Relaxed structures from a DFT study of Ti(NH2)Cl adsorbed on N/Ti-terminated TiN(100)

They can include metastable forms and reference structures, such as a clean host or a free molecule. Learned potentials proposed many of the starting structures, and made any amorphous part.

A slab (ClH2N49Ti49), relaxed in rev-vdW-DF2 with the first 48 atoms held:
101
Lattice="10.7848 0 0 -4.148 9.9552 0 0 0 22.5" pbc="T T F"
N 0.01 0 6
Ti 2.084 0.415 6
N 4.158 0.83 6
Ti 6.232 1.244 6
N 8.306 1.659 6
Ti -0.405 2.074 6
N 1.669 2.489 6
Ti 3.743 2.904 6
N 5.817 3.318 6
Ti 7.891 3.733 6
N -0.82 4.148 6
Ti 1.254 4.563 6
N 3.328 4.978 6
Ti 5.402 5.392 6
N 7.476 5.807 6
Ti -1.234 6.222 6
N 0.84 6.637 6
Ti 2.914 7.052 6
N 4.988 7.466 6
Ti 7.062 7.881 6
N -1.649 8.296 6
Ti 0.425 8.711 6
N 2.499 9.126 6
Ti 4.573 9.54 6
Ti 0.01 0 8.115
N 2.084 0.415 8.115
Ti 4.158 0.83 8.115
N 6.232 1.244 8.115
Ti 8.306 1.659 8.115
N -0.405 2.074 8.115
Ti 1.669 2.489 8.115
N 3.743 2.904 8.115
Ti 5.817 3.318 8.115
N 7.891 3.733 8.115
Ti -0.82 4.148 8.115
N 1.254 4.563 8.115
Ti 3.328 4.978 8.115
N 5.402 5.392 8.115
Ti 7.476 5.807 8.115
N -1.234 6.222 8.115
Ti 0.84 6.637 8.115
N 2.914 7.052 8.115
Ti 4.988 7.466 8.115
N 7.062 7.881 8.115
Ti -1.649 8.296 8.115
N 0.425 8.711 8.115
Ti 2.499 9.126 8.115
N 4.573 9.54 8.115
Ti 6.223 1.241 10.22
N 8.308 1.661 10.241
Ti -0.383 2.057 10.228
N 1.669 2.484 10.248
Ti 3.73 2.887 10.227
N 5.816 3.318 10.239
Ti 7.894 3.728 10.209
N -0.82 4.149 10.239
Ti 1.258 4.543 10.224
N 3.329 4.978 10.238
Ti 5.401 5.392 10.21
N 7.476 5.808 10.238
Ti -1.237 6.248 10.223
N 0.84 6.638 10.239
Ti 2.91 7.056 10.209
N 4.99 7.467 10.241
Ti 7.081 7.901 10.232
N -1.649 8.3 10.246
Ti 0.396 8.726 10.234
N 2.496 9.124 10.242
Ti 4.583 9.545 10.22
N 0.013 0 10.254
Ti 2.084 0.412 10.329
N 4.155 0.829 10.254
Ti 8.296 1.674 12.232
Ti 5.822 3.336 12.23
Ti -0.838 4.155 12.225
Ti 3.343 4.986 12.228
Ti 7.462 5.796 12.225
Ti 0.86 6.626 12.223
Ti 4.981 7.448 12.23
Ti 2.509 9.113 12.232
Ti 4.242 0.853 12.307
Ti 1.65 2.583 12.316
Ti 6.561 9.94 12.306
N 2.083 0.422 12.386
N 6.241 1.25 12.393
N -0.428 2.086 12.356
N 3.761 2.926 12.357
N 7.889 3.734 12.378
N 1.252 4.59 12.365
N 5.403 5.392 12.382
N -1.231 6.195 12.373
N 2.917 7.052 12.379
N 7.043 7.858 12.37
Ti -1.631 8.208 12.358
N 0.45 8.7 12.369
N 4.562 9.537 12.393
Ti 2.087 0.391 14.266
N -1.665 8.396 14.589
Cl 1.657 2.544 15.002
H -2.393 7.803 15
H -0.763 8.129 14.997

A slab (ClH2N49Ti49, net moment 1.5 μB), relaxed in rev-vdW-DF2 with the first 48 atoms held:
101
Lattice="10.7848 0 0 -4.148 9.9552 0 0 0 22.5" pbc="T T F"
N 0.01 0 6
Ti 2.084 0.415 6
N 4.158 0.83 6
Ti 6.232 1.244 6
N 8.306 1.659 6
Ti -0.405 2.074 6
N 1.669 2.489 6
Ti 3.743 2.904 6
N 5.817 3.318 6
Ti 7.891 3.733 6
N -0.82 4.148 6
Ti 1.254 4.563 6
N 3.328 4.978 6
Ti 5.402 5.392 6
N 7.476 5.807 6
Ti -1.234 6.222 6
N 0.84 6.637 6
Ti 2.914 7.052 6
N 4.988 7.466 6
Ti 7.062 7.881 6
N -1.649 8.296 6
Ti 0.425 8.711 6
N 2.499 9.126 6
Ti 4.573 9.54 6
Ti 0.01 0 8.115
N 2.084 0.415 8.115
Ti 4.158 0.83 8.115
N 6.232 1.244 8.115
Ti 8.306 1.659 8.115
N -0.405 2.074 8.115
Ti 1.669 2.489 8.115
N 3.743 2.904 8.115
Ti 5.817 3.318 8.115
N 7.891 3.733 8.115
Ti -0.82 4.148 8.115
N 1.254 4.563 8.115
Ti 3.328 4.978 8.115
N 5.402 5.392 8.115
Ti 7.476 5.807 8.115
N -1.234 6.222 8.115
Ti 0.84 6.637 8.115
N 2.914 7.052 8.115
Ti 4.988 7.466 8.115
N 7.062 7.881 8.115
Ti -1.649 8.296 8.115
N 0.425 8.711 8.115
Ti 2.499 9.126 8.115
N 4.573 9.54 8.115
Ti 2.067 0.384 10.242
N 4.155 0.829 10.241
Ti 6.239 1.245 10.21
N 8.306 1.658 10.238
Ti -0.406 2.051 10.224
N 1.67 2.486 10.242
Ti 3.744 2.906 10.208
N 5.816 3.314 10.235
Ti 7.887 3.735 10.214
N -0.819 4.15 10.241
Ti 1.254 4.57 10.209
N 3.326 4.976 10.235
Ti 5.403 5.394 10.216
Ti -1.25 6.253 10.228
N 0.837 6.638 10.237
Ti 2.917 7.05 10.213
N -1.651 8.297 10.246
Ti 0.396 8.702 10.226
N 2.498 9.126 10.242
Ti 4.601 9.537 10.226
N 7.475 5.812 10.257
N 4.993 7.468 10.254
Ti 7.073 7.899 10.341
N -4.137 9.953 10.252
Ti 4.162 0.846 12.228
Ti 8.284 1.668 12.231
Ti 1.684 2.507 12.23
Ti 5.8 3.307 12.228
Ti -0.806 4.145 12.226
Ti 3.325 4.96 12.228
Ti 0.857 6.623 12.224
Ti 2.491 9.138 12.227
Ti -0.021 0.104 12.329
Ti 7.471 5.715 12.273
Ti 4.91 7.428 12.273
N 2.1 0.447 12.38
N 6.228 1.243 12.379
N -0.413 2.116 12.357
N 3.742 2.902 12.381
N 7.885 3.728 12.387
N 1.254 4.563 12.38
N 5.389 5.371 12.37
N -1.226 6.202 12.367
N 2.909 7.045 12.386
N 7.053 7.884 12.423
Ti -1.568 8.3 12.36
N 0.453 8.717 12.37
N 4.552 9.544 12.357
Ti 7.104 8.16 14.318
N -1.688 8.091 14.574
H -1.18 7.24 14.834
Cl 10.441 0.227 15.079
H -1.29 8.879 15.096
